Relaxed surfaces of PbRh4O8 (R-3m)

Miller indices refer to the conventional cell with roughly a = 6.2 Å, c = 16.6 Å. A slab's termination, or an adsorbate's site, needn't be the most stable one. Unless it was free, the lattice is the bulk crystal's, which may come from another functional.

A (0001) slab with O added as an adsorbate (33 O, 4 Pb and 16 Rh atoms), relaxed in RPBE with the first 35 atoms held:
53
Lattice="6.2326 0 0 0 10.7952 0 0 0 26.2266" pbc="T T F"
Pb 0 10.793 6.282
O 1.501 0.876 7.84
O 4.732 0.876 7.84
O 0 9.051 7.828
O 0 3.583 7.947
O 1.533 6.294 7.947
O 4.7 6.294 7.947
O 3.116 9.011 7.934
O 3.116 3.579 7.955
Rh 3.116 7.186 8.844
Rh 0 1.828 8.939
Rh 3.116 1.816 8.905
Rh 1.56 4.496 8.867
Rh 4.672 4.496 8.867
Rh 0 7.178 8.903
Rh 1.576 9.885 8.922
Rh 4.657 9.885 8.922
O 3.116 5.402 9.785
O 0 10.789 9.782
O 1.576 2.7 9.911
O 4.656 2.7 9.911
O 0 5.404 9.895
O 1.59 8.102 9.917
O 4.642 8.102 9.917
O 3.116 10.767 9.935
Pb 3.116 8.929 11.804
Pb 0 3.665 11.922
O 0 1.828 13.791
O 1.526 4.492 13.81
O 4.707 4.492 13.81
O 3.116 7.191 13.832
O 1.54 9.895 13.816
O 4.693 9.895 13.816
O 3.116 1.806 13.944
O 0 7.192 13.942
Rh 1.542 2.697 14.825
Rh 4.69 2.697 14.825
Rh 3.116 5.438 14.829
Rh 0 10.776 14.814
Rh 3.116 10.766 14.776
Rh 0 5.411 14.887
Rh 1.556 8.101 14.861
Rh 4.676 8.101 14.861
O 0 3.577 15.762
O 1.582 6.313 15.782
O 4.65 6.313 15.782
O 0 9.017 15.769
O 3.116 9.015 15.796
O 1.594 0.904 15.862
O 4.639 0.904 15.862
O 3.116 3.557 15.852
O 3.116 3.324 17.301
Pb 3.116 1.102 17.681

A (0001) slab with Cl added as an adsorbate (1 Cl, 32 O, 4 Pb and 16 Rh atoms), relaxed in RPBE with the first 35 atoms held:
53
Lattice="6.2326 0 0 0 10.7952 0 0 0 26.2266" pbc="T T F"
Pb 0 10.793 6.282
O 1.501 0.876 7.84
O 4.732 0.876 7.84
O 0 9.051 7.828
O 0 3.583 7.947
O 1.533 6.294 7.947
O 4.7 6.294 7.947
O 3.116 9.011 7.934
O 3.116 3.579 7.955
Rh 3.116 7.186 8.844
Rh 0 1.828 8.939
Rh 3.116 1.816 8.905
Rh 1.56 4.496 8.867
Rh 4.672 4.496 8.867
Rh 0 7.178 8.903
Rh 1.576 9.885 8.922
Rh 4.657 9.885 8.922
O 3.116 5.402 9.785
O 0 10.789 9.782
O 1.576 2.7 9.911
O 4.656 2.7 9.911
O 0 5.404 9.895
O 1.59 8.102 9.917
O 4.642 8.102 9.917
O 3.116 10.767 9.935
Pb 3.116 8.929 11.804
Pb 0 3.665 11.922
O 0 1.828 13.791
O 1.526 4.492 13.81
O 4.707 4.492 13.81
O 3.116 7.191 13.832
O 1.54 9.895 13.816
O 4.693 9.895 13.816
O 3.116 1.806 13.944
O 0 7.192 13.942
Rh 1.551 2.705 14.815
Rh 4.677 2.696 14.84
Rh 3.116 5.401 14.826
Rh 3.122 10.783 14.817
Rh 6.231 10.789 14.812
Rh 6.231 5.409 14.879
Rh 1.56 8.105 14.861
Rh 4.671 8.098 14.86
O 0.001 3.587 15.749
O 4.679 0.885 15.756
O 1.586 6.295 15.763
O 4.646 6.294 15.773
O 3.121 9.013 15.778
O 6.228 9.021 15.762
O 1.584 0.911 15.855
O 3.102 3.581 15.864
Pb 2.62 1.983 17.837
Cl 0.492 2.55 19.11

A (0001) slab with Cl added as an adsorbate (1 Cl, 32 O, 4 Pb and 16 Rh atoms), relaxed in RPBE with the first 35 atoms held:
53
Lattice="6.2326 0 0 0 10.7952 0 0 0 26.2266" pbc="T T F"
Pb 0 10.793 6.282
O 1.501 0.876 7.84
O 4.732 0.876 7.84
O 0 9.051 7.828
O 0 3.583 7.947
O 1.533 6.294 7.947
O 4.7 6.294 7.947
O 3.116 9.011 7.934
O 3.116 3.579 7.955
Rh 3.116 7.186 8.844
Rh 0 1.828 8.939
Rh 3.116 1.816 8.905
Rh 1.56 4.496 8.867
Rh 4.672 4.496 8.867
Rh 0 7.178 8.903
Rh 1.576 9.885 8.922
Rh 4.657 9.885 8.922
O 3.116 5.402 9.785
O 0 10.789 9.782
O 1.576 2.7 9.911
O 4.656 2.7 9.911
O 0 5.404 9.895
O 1.59 8.102 9.917
O 4.642 8.102 9.917
O 3.116 10.767 9.935
Pb 3.116 8.929 11.804
Pb 0 3.665 11.922
O 0 1.828 13.791
O 1.526 4.492 13.81
O 4.707 4.492 13.81
O 3.116 7.191 13.832
O 1.54 9.895 13.816
O 4.693 9.895 13.816
O 3.116 1.806 13.944
O 0 7.192 13.942
Rh 1.544 2.693 14.824
Rh 4.689 2.693 14.824
Rh 3.116 5.414 14.816
Rh 0 10.791 14.809
Rh 3.116 10.786 14.825
Rh 0 5.401 14.88
Rh 1.559 8.107 14.861
Rh 4.673 8.107 14.861
O 1.55 0.896 15.779
O 4.682 0.896 15.779
O 0 3.575 15.803
O 1.584 6.299 15.758
O 4.649 6.299 15.758
O 0 9.025 15.765
O 3.116 9.013 15.782
O 3.116 3.59 15.86
Pb 3.116 2.482 17.915
Cl 3.116 4.468 19.437

A (0001) slab (32 O, 4 Pb and 16 Rh atoms), relaxed in RPBE with the first 35 atoms held:
52
Lattice="6.2326 0 0 0 10.7952 0 0 0 26.2266" pbc="T T F"
Pb 0 10.793 6.282
O 1.501 0.876 7.84
O 4.732 0.876 7.84
O 0 9.051 7.828
O 0 3.583 7.947
O 1.533 6.294 7.947
O 4.7 6.294 7.947
O 3.116 9.011 7.934
O 3.116 3.579 7.955
Rh 3.116 7.186 8.844
Rh 0 1.828 8.939
Rh 3.116 1.816 8.905
Rh 1.56 4.496 8.867
Rh 4.672 4.496 8.867
Rh 0 7.178 8.903
Rh 1.576 9.885 8.922
Rh 4.657 9.885 8.922
O 3.116 5.402 9.785
O 0 10.789 9.782
O 1.576 2.7 9.911
O 4.656 2.7 9.911
O 0 5.404 9.895
O 1.59 8.102 9.917
O 4.642 8.102 9.917
O 3.116 10.767 9.935
Pb 3.116 8.929 11.804
Pb 0 3.665 11.922
O 0 1.828 13.791
O 1.526 4.492 13.81
O 4.707 4.492 13.81
O 3.116 7.191 13.832
O 1.54 9.895 13.816
O 4.693 9.895 13.816
O 3.116 1.806 13.944
O 0 7.192 13.942
Rh 1.54 2.71 14.803
Rh 4.692 2.71 14.804
Rh 3.117 5.416 14.824
Rh 0 10.778 14.821
Rh 3.116 10.767 14.787
Rh 6.232 5.409 14.883
Rh 1.557 8.099 14.859
Rh 4.676 8.099 14.859
O 0 3.584 15.792
O 1.583 6.3 15.778
O 4.649 6.3 15.78
O 0 9.015 15.771
O 3.116 9.012 15.781
O 1.615 0.925 15.887
O 4.618 0.923 15.887
O 3.115 3.545 15.896
Pb 3.118 1.802 17.444
